Relaxed crystal structures

Mg4TaN4 (R-3m), relaxed in r2SCAN:
{"group": "R-3m", "cell": {"a": 3.174, "c": 40.831}, "sites": [["Mg", "6c", 0, 0, 0.1267], ["Mg", "6c", 0, 0, 0.2568], ["Ta", "3a", 0, 0, 0], ["N", "6c", 0, 0, 0.3077], ["N", "6c", 0, 0, 0.4346]]}

Mg4TaN4 (C2/m), relaxed in r2SCAN:
{"group": "C2/m", "cell": {"a": 5.362, "b": 9.409, "c": 12.817, "beta": 97.58}, "sites": [["Ta", "2a", 0, 0, 0], ["Mg", "4g", 0, 0.331, 0], ["N", "4i", 0.7023, 0, 0.0999], ["N", "8j", 0.7008, 0.3478, 0.0973], ["Ta", "4i", 0.4092, 0, 0.1975], ["Mg", "8j", 0.4002, 0.3318, 0.1947], ["N", "4i", 0.1208, 0, 0.2972], ["N", "8j", 0.095, 0.3402, 0.2937], ["Mg", "4i", 0.8085, 0, 0.3754], ["Mg", "8j", 0.7881, 0.3267, 0.3758]]}

Mg4TaN4 (C2/m), relaxed in r2SCAN:
{"group": "C2/m", "cell": {"a": 5.408, "b": 9.35, "c": 25.609, "beta": 89.92}, "sites": [["Mg", "2a", 0, 0, 0], ["Ta", "4g", 0, 0.3318, 0], ["N", "4i", 0.649, 0, 0.0465], ["N", "8j", 0.674, 0.3251, 0.0454], ["Mg", "4i", 0.3307, 0, 0.0981], ["Mg", "8j", 0.3308, 0.3375, 0.0983], ["N", "4i", 0.0118, 0, 0.1493], ["N", "8j", 0.9877, 0.3253, 0.1505], ["Mg", "4i", 0.6635, 0, 0.1963], ["Ta", "8j", 0.6654, 0.3325, 0.1963], ["N", "4i", 0.3104, 0, 0.2416], ["N", "8j", 0.3365, 0.3249, 0.2416], ["Mg", "4i", -0.0087, 0, 0.2951], ["Mg", "8j", -0.0044, 0.3345, 0.2953], ["N", "4i", 0.6604, 0, 0.3448], ["N", "8j", 0.6604, 0.3333, 0.3469], ["Mg", "4i", 0.3285, 0, 0.3799], ["Mg", "8j", 0.3264, 0.3341, 0.38], ["Mg", "2c", 0, 0, 0.5], ["Mg", "4h", 0, 0.3334, 0.5]]}

Mg4TaN4 (P21/c), relaxed in r2SCAN:
{"group": "P2_1/a", "cell": {"a": 5.385, "b": 6.26, "c": 12.966, "beta": 98.4}, "sites": [["Mg", "4e", 0.2389, 0.1294, -0.0017], ["N", "4e", 0.9428, 0.1356, 0.1063], ["N", "4e", 0.9634, 0.6145, 0.1026], ["Ta", "4e", 0.6402, 0.1051, 0.1894], ["Mg", "4e", 0.6493, 0.6242, 0.195], ["N", "4e", 0.3638, 0.1274, 0.2934], ["N", "4e", 0.3441, 0.6127, 0.2971], ["Mg", "4e", 0.0575, 0.1266, 0.3751], ["Mg", "4e", 0.0378, 0.6325, 0.3752]]}

Mg4TaN4 (P-1), relaxed in r2SCAN:
{"group": "P-1", "cell": {"a": 5.363, "b": 6.153, "c": 6.988, "alpha": 101.92, "beta": 104.18, "gamma": 72.51}, "sites": [["Ta", "2i", 0.6995, 0.0488, 0.8756], ["N", "2i", 1.0065, 0.7621, 0.0045], ["N", "2i", 0.5713, 0.1477, 0.1907], ["N", "2i", 0.4142, 0.3384, 0.7948], ["N", "2i", 0.8113, 0.9502, 0.6119], ["Mg", "2i", 0.8803, 0.8669, 0.3038], ["Mg", "2i", 0.5157, 0.7616, 0.5037], ["Mg", "2i", 0.143, 0.6598, 0.7243], ["Mg", "2i", 0.7065, 0.5573, 0.9242]]}

Mg4TaN4 (P-1), relaxed in r2SCAN:
{"group": "P-1", "cell": {"a": 5.399, "b": 6.154, "c": 6.953, "alpha": 77.36, "beta": 97.38, "gamma": 72.23}, "sites": [["Ta", "2i", 0.6987, 0.1052, 0.875], ["N", "2i", 1.0052, 0.7612, 0.0016], ["N", "2i", 0.5787, 0.0491, 0.1946], ["N", "2i", 0.4214, 0.4396, 0.7951], ["N", "2i", 0.7932, 0.1388, 0.606], ["Mg", "1h", 0.5, 0.5, 0.5], ["Mg", "1f", 0.5, 0, 0.5], ["Mg", "2i", 0.1404, 0.8015, 0.6997], ["Mg", "2i", 0.7039, 0.5897, 0.9273], ["Mg", "2i", 0.1091, 0.2898, 0.7114]]}

Mg4TaN4 (P-1), relaxed in r2SCAN:
{"group": "P-1", "cell": {"a": 5.393, "b": 8.662, "c": 9.885, "alpha": 90.22, "beta": 88.17, "gamma": 113.42}, "sites": [["Ta", "2i", 0.032, 0.3951, 0.7496], ["Ta", "2i", 0.4049, 0.2128, 0.8566], ["N", "2i", 0.0372, 0.1334, 0.7539], ["N", "2i", 0.0156, 0.6272, 0.7441], ["N", "2i", 0.2043, 0.421, 0.5555], ["N", "2i", 0.7969, 0.3257, 0.9334], ["N", "2i", 0.3905, 0.4708, 0.8417], ["N", "2i", 0.6304, 0.2744, 0.6564], ["N", "2i", 0.4067, 0.9812, 0.8474], ["N", "2i", 0.221, 0.1818, 0.0415], ["Mg", "2i", 0.0134, 0.8718, 0.7752], ["Mg", "2i", 0.3871, 0.7265, 0.8656], ["Mg", "2i", 0.2487, 0.1896, 0.5657], ["Mg", "2i", 0.174, 0.6615, 0.5394], ["Mg", "2i", 0.8071, 0.0755, 0.9482], ["Mg", "2i", 0.7916, 0.5746, 0.9482], ["Mg", "2i", 0.6522, 0.0384, 0.6687], ["Mg", "2i", 0.6132, 0.5165, 0.6452]]}

Mg4TaN4 (P-1), relaxed in r2SCAN:
{"group": "P-1", "cell": {"a": 5.39, "b": 12.018, "c": 6.886, "alpha": 96.52, "beta": 103.7, "gamma": 96.47}, "sites": [["Ta", "2i", 0.9255, 0.8337, 0.6883], ["Ta", "2i", 0.4847, 0.7833, 0.9211], ["N", "2i", 0.1247, 0.6765, 0.8152], ["N", "2i", 0.7843, 0.9681, 0.6053], ["N", "2i", 0.9979, 0.7756, 0.4178], ["N", "2i", 0.8612, 0.8693, -0.013], ["N", "2i", 0.3182, 0.9128, 0.8034], ["N", "2i", 0.5735, 0.7262, 0.6172], ["N", "2i", 0.65, 0.6241, 0.0184], ["N", "2i", 0.4355, 0.8244, 0.1936], ["Mg", "2i", 0.0329, 0.7349, 0.1122], ["Mg", "2i", 0.6196, 0.6913, 0.3121], ["Mg", "2i", 0.1904, 0.6438, 0.522], ["Mg", "2i", 0.7459, 0.5923, 0.7369], ["Mg", "2i", 0.2723, 0.5344, 0.9148], ["Mg", "2i", 0.3798, 0.8796, 0.493], ["Mg", "2i", 0.8295, 0.9279, 0.2984], ["Mg", "2i", 0.2724, 0.975, 0.1021]]}

Mg4TaN4 (P-1), relaxed in r2SCAN:
{"group": "P-1", "cell": {"a": 5.375, "b": 10.696, "c": 8.775, "alpha": 66.17, "beta": 113.92, "gamma": 99.09}, "sites": [["Ta", "2i", 0.8909, 0.8495, 0.7812], ["Ta", "2i", 0.5135, 0.7515, 0.0209], ["N", "2i", 0.1149, 0.6526, 0.954], ["N", "2i", 0.7207, 0.0387, 0.6606], ["N", "2i", 0.9064, 0.8395, 0.5616], ["N", "2i", 0.8811, 0.8444, 0.0467], ["N", "2i", 0.295, 0.9325, 0.8564], ["N", "2i", 0.5272, 0.7476, 0.7549], ["N", "2i", 0.6964, 0.5543, 0.1555], ["N", "2i", 0.5041, 0.7505, 0.2474], ["Mg", "2i", 0.8851, 0.8696, 0.2936], ["Mg", "2i", 0.5026, 0.7728, 0.4799], ["Mg", "2i", 0.0912, 0.6586, 0.1871], ["Mg", "2i", 0.1512, 0.6512, 0.7206], ["Mg", "2i", 0.2884, 0.9519, 0.099], ["Mg", "2i", 0.3044, 0.9439, 0.6017], ["Mg", "2i", 0.6981, 0.5556, 0.391], ["Mg", "2i", 0.7109, 0.5482, 0.9224]]}

Mg4TaN4 (C2), relaxed in r2SCAN:
{"group": "C2", "cell": {"a": 6.181, "b": 8.82, "c": 15.908, "beta": 101.09}, "sites": [["Mg", "4c", 0.0544, 0, 0.096], ["Mg", "4c", 0.0546, 0.2244, 0.6114], ["Mg", "4c", 0.0583, 0.7636, 0.6192], ["Mg", "4c", 0.1262, 0.9961, 0.2892], ["Mg", "4c", 0.1471, 0.7428, 0.8023], ["Mg", "4c", 0.1678, 0.4991, 0.2935], ["Mg", "4c", 0.226, 0.9901, 0.4994], ["Mg", "4c", 0.2491, 0.2502, 0.0019], ["Ta", "4c", 0.0711, 0.5037, 0.099], ["Ta", "4c", 0.1411, 0.2602, 0.8001], ["N", "4c", 0.0454, 0.2604, 0.1033], ["N", "4c", 0.0513, 0.9926, 0.5999], ["N", "4c", 0.0612, 0.7375, 0.103], ["N", "4c", 0.1402, 0.2444, 0.2945], ["N", "4c", 0.1434, 0.4891, 0.8036], ["N", "4c", 0.1577, 0.0074, 0.809], ["N", "4c", 0.159, 0.7491, 0.2953], ["N", "4c", 0.2359, 0.4995, 0.0004]]}
